Relaxed structures: P3121 BiPO4(10-10) on F-43m ThNiSn(110)

2 cells of BiPO4(10-10) on 3 of ThNiSn(110), with [0001] along [001]; the film is strained by +1.5% and −0.2% in the plane and −0.2% along its normal. The learned potential PET-MAD placed the film on the substrate, for up to three pairs of terminations. DFT then relaxed up to 6 Å on each side of the interface, with the rest of the substrate held and the rest of the film rigid, and the same atoms of each slab alone.

The interface (18 Bi, 30 Ni, 72 O, 18 P, 30 Sn and 30 Th atoms), relaxed in r2SCAN+rVV10:
198
Lattice="0 6.5422 0 -13.8782 0 0 0 0 53.76" pbc="T T F"
Sn -11.571 0.121 6.613
Sn -6.945 0.121 6.613
Sn -2.319 0.121 6.613
Th -11.571 3.347 6.727
Th -6.945 3.347 6.727
Th -2.319 3.347 6.727
Ni -9.257 1.612 6.869
Ni -4.631 1.612 6.869
Ni -0.005 1.612 6.869
Th -9.255 0.032 8.943
Th -4.629 0.032 8.943
Th -0.003 0.032 8.943
Sn -9.252 3.307 8.981
Sn -4.626 3.307 8.981
Sn 0 3.307 8.981
Ni -11.569 4.886 8.966
Ni -6.943 4.886 8.966
Ni -2.317 4.886 8.966
Sn -11.565 0 11.289
Sn -6.939 0 11.289
Sn -2.313 0 11.289
Ni -9.252 1.636 11.289
Ni -4.626 1.636 11.289
Ni 0 1.636 11.289
Th -11.565 3.271 11.289
Th -6.939 3.271 11.289
Th -2.313 3.271 11.289
Th -9.252 0 13.602
Th -4.626 0 13.602
Th 0 0 13.602
Sn -9.252 3.271 13.602
Sn -4.626 3.271 13.602
Sn 0 3.271 13.602
Ni -11.565 4.907 13.602
Ni -6.939 4.907 13.602
Ni -2.313 4.907 13.602
Sn -11.565 0 15.915
Sn -6.939 0 15.915
Sn -2.313 0 15.915
Ni -9.252 1.636 15.915
Ni -4.626 1.636 15.915
Ni 0 1.636 15.915
Th -11.565 3.271 15.915
Th -6.939 3.271 15.915
Th -2.313 3.271 15.915
Th -9.252 0 18.228
Th -4.626 0 18.228
Th 0 0 18.228
Sn -9.252 3.271 18.228
Sn -4.626 3.271 18.228
Sn 0 3.271 18.228
Ni -11.565 4.907 18.228
Ni -6.939 4.907 18.228
Ni -2.313 4.907 18.228
Sn -11.565 0 20.541
Sn -6.939 0 20.541
Sn -2.313 0 20.541
Ni -9.252 1.636 20.541
Ni -4.626 1.636 20.541
Ni 0 1.636 20.541
Th -11.565 3.271 20.541
Th -6.939 3.271 20.541
Th -2.313 3.271 20.541
Th -9.252 0 22.854
Th -4.626 0 22.854
Th 0 0 22.854
Sn -9.252 3.271 22.854
Sn -4.626 3.271 22.854
Sn 0 3.271 22.854
Ni -11.565 4.907 22.854
Ni -6.939 4.907 22.854
Ni -2.313 4.907 22.854
Ni -4.625 1.607 25.149
Th -11.536 3.275 25.142
Th -2.343 3.282 25.139
Sn -11.617 0.022 25.191
Sn -2.261 0.034 25.159
Sn -6.948 0.101 25.213
Ni -13.876 1.573 25.219
Ni -9.261 1.598 25.18
Th -6.94 3.348 25.18
Ni -11.565 4.755 27.139
Ni -2.33 4.8 27.092
Ni -6.95 4.928 27.209
Sn -0.011 3.372 27.36
Th -4.543 0.116 27.52
Sn -9.148 3.348 27.528
Sn -4.726 3.393 27.531
Th -9.338 0.081 27.553
Th -0.016 0.098 27.823
O -2.258 1.094 28.458
O -11.692 1.051 28.647
Bi -11.562 3.365 29.455
Bi -2.33 3.51 29.506
O -12.514 5.6 29.711
O -10.013 6.141 29.704
O -3.913 6.317 29.732
P -2.486 0.336 29.835
O -1.402 5.782 29.753
P -11.434 0.136 29.927
O -2.309 1.33 30.95
O -11.612 0.933 31.189
O -3.306 4.101 31.726
O -10.651 3.929 31.914
O -9.053 5.886 32.528
O -1.884 5.908 32.907
P -10.025 4.786 32.992
P -2.94 4.788 33.017
Bi -10.321 1.188 33.111
Bi -3.275 1.144 33.195
O -4.157 5.606 33.632
O -11.104 5.701 33.741
O -2.496 3.653 33.993
O -9.385 3.797 34.012
O -12.169 1.547 34.413
O -5.213 1.521 34.433
O -9.301 1.247 35.248
O -2.355 1.252 35.242
O -13.824 3.223 35.369
O -6.874 3.229 35.362
P -12.553 2.386 35.642
P -5.615 2.382 35.641
Bi -12.429 5.664 35.898
Bi -5.49 5.664 35.898
O -11.472 3.425 36.021
O -4.533 3.425 36.021
O -8.025 5.706 36.012
O -1.085 5.706 36.012
Bi -8.951 3.479 36.129
Bi -2.012 3.479 36.129
P -9.097 0.209 36.377
P -2.158 0.209 36.377
O -10.36 5.912 36.651
O -3.421 5.912 36.651
O -12.789 1.35 36.773
O -5.85 1.35 36.773
O -8.706 1.056 37.6
O -1.767 1.056 37.6
O -12.803 5.408 38.075
O -5.864 5.408 38.075
O -7.614 3.52 38.285
O -0.675 3.52 38.285
Bi -7.024 1.29 39.027
Bi -0.084 1.29 39.027
P -13.681 4.562 39.017
P -6.742 4.562 39.017
O -7.598 5.608 39.762
O -0.659 5.608 39.762
O -12.811 3.723 39.967
O -5.872 3.723 39.967
O -8.72 1.534 40.445
O -1.781 1.534 40.445
O -12.76 1.252 41.269
O -5.821 1.252 41.269
O -10.335 3.249 41.394
O -3.396 3.249 41.394
P -9.089 2.391 41.669
P -2.15 2.391 41.669
Bi -8.959 5.664 41.91
Bi -2.02 5.664 41.91
O -8.003 3.425 42.032
O -1.064 3.425 42.032
O -11.494 5.706 42.024
O -4.555 5.706 42.024
Bi -12.421 3.479 42.14
Bi -5.482 3.479 42.14
P -12.567 0.209 42.389
P -5.627 0.209 42.389
O -9.278 1.338 42.785
O -2.339 1.338 42.785
O -13.826 5.97 42.812
O -6.887 5.97 42.812
O -12.087 1.084 43.529
O -5.148 1.084 43.529
O -10.986 3.549 44.058
O -4.047 3.549 44.058
O -9.387 5.454 44.248
O -2.448 5.454 44.248
O -7.014 3.408 44.841
O -0.075 3.408 44.841
Bi -10.424 1.577 45.103
Bi -3.484 1.577 45.103
P -10.418 4.632 45.063
P -3.479 4.632 45.063
O -11.556 5.596 45.494
O -4.617 5.596 45.494
Bi -13.818 5.335 45.8
Bi -6.879 5.335 45.8
O -12.484 1.67 46.055
O -5.545 1.67 46.055
P -13.762 2.544 46.198
P -6.823 2.544 46.198
O -9.834 3.849 46.177
O -2.895 3.849 46.177
O -8.038 1.701 46.518
O -1.099 1.701 46.518
O -13.427 3.753 47.17
O -6.487 3.753 47.17

The strained slab of P3121 BiPO4(10-10) alone (18 Bi, 72 O and 18 P atoms), relaxed in r2SCAN+rVV10:
108
Lattice="0 6.5422 0 -13.8782 0 0 0 0 30.24" pbc="T T F"
O -13.768 5.726 6.983
O -6.845 5.711 6.994
O -12.171 0.868 7.886
O -5.317 0.912 7.921
O -9.297 4.817 7.932
O -2.35 4.872 7.957
P -13.584 0.286 8.079
P -6.703 0.267 8.099
O -7.795 1.312 8.134
O -0.76 1.365 8.11
Bi -7.215 4.049 8.325
Bi -0.257 4.077 8.329
O -4.438 3.581 8.738
O -11.406 3.607 8.765
Bi -10.466 1.327 9.109
Bi -3.565 1.324 9.1
P -10.219 4.499 9.117
P -3.279 4.503 9.119
O -13.668 5.918 9.399
O -6.771 5.887 9.41
O -3.797 5.739 9.869
O -10.682 5.755 9.869
O -9.252 3.671 10.053
O -2.316 3.679 10.058
O -12.074 1.504 10.596
O -5.139 1.505 10.599
O -9.321 1.308 11.375
O -2.387 1.305 11.372
O -13.806 3.224 11.377
O -6.868 3.223 11.377
P -12.543 2.408 11.751
P -5.605 2.41 11.755
Bi -12.446 5.708 12.006
Bi -5.507 5.708 12.006
O -11.49 3.47 12.128
O -4.551 3.47 12.128
O -8.042 5.75 12.12
O -1.103 5.75 12.12
Bi -8.969 3.524 12.236
Bi -2.03 3.524 12.236
P -9.115 0.254 12.485
P -2.176 0.254 12.485
O -10.377 5.957 12.759
O -3.438 5.957 12.759
O -12.807 1.394 12.881
O -5.868 1.394 12.881
O -8.724 1.101 13.708
O -1.784 1.101 13.708
O -12.821 5.453 14.183
O -5.882 5.453 14.183
O -7.632 3.564 14.393
O -0.693 3.564 14.393
Bi -7.041 1.334 15.134
Bi -0.102 1.334 15.134
P -13.699 4.606 15.125
P -6.759 4.606 15.125
O -7.616 5.652 15.869
O -0.677 5.652 15.869
O -12.829 3.768 16.074
O -5.89 3.768 16.074
O -8.738 1.579 16.552
O -1.799 1.579 16.552
O -12.777 1.296 17.376
O -5.838 1.296 17.376
O -10.352 3.293 17.501
O -3.413 3.293 17.501
P -9.107 2.435 17.777
P -2.168 2.435 17.777
Bi -8.977 5.708 18.018
Bi -2.038 5.708 18.018
O -8.021 3.47 18.14
O -1.081 3.47 18.14
O -11.512 5.75 18.131
O -4.573 5.75 18.131
Bi -12.439 3.524 18.248
Bi -5.5 3.524 18.248
P -12.584 0.254 18.497
P -5.645 0.254 18.497
O -9.296 1.383 18.892
O -2.357 1.383 18.892
O -13.844 6.015 18.919
O -6.905 6.015 18.919
O -12.105 1.128 19.637
O -5.166 1.128 19.637
O -11.004 3.593 20.165
O -4.065 3.593 20.165
O -9.405 5.498 20.356
O -2.466 5.498 20.356
O -7.032 3.452 20.949
O -0.092 3.452 20.949
Bi -10.441 1.622 21.21
Bi -3.502 1.622 21.21
P -10.436 4.677 21.171
P -3.497 4.677 21.171
O -11.574 5.64 21.602
O -4.635 5.64 21.602
Bi -13.835 5.38 21.907
Bi -6.896 5.38 21.907
O -12.502 1.715 22.163
O -5.562 1.715 22.163
P -13.78 2.588 22.306
P -6.841 2.588 22.306
O -9.852 3.894 22.285
O -2.913 3.894 22.285
O -8.056 1.745 22.626
O -1.117 1.745 22.626
O -13.444 3.797 23.278
O -6.505 3.797 23.278
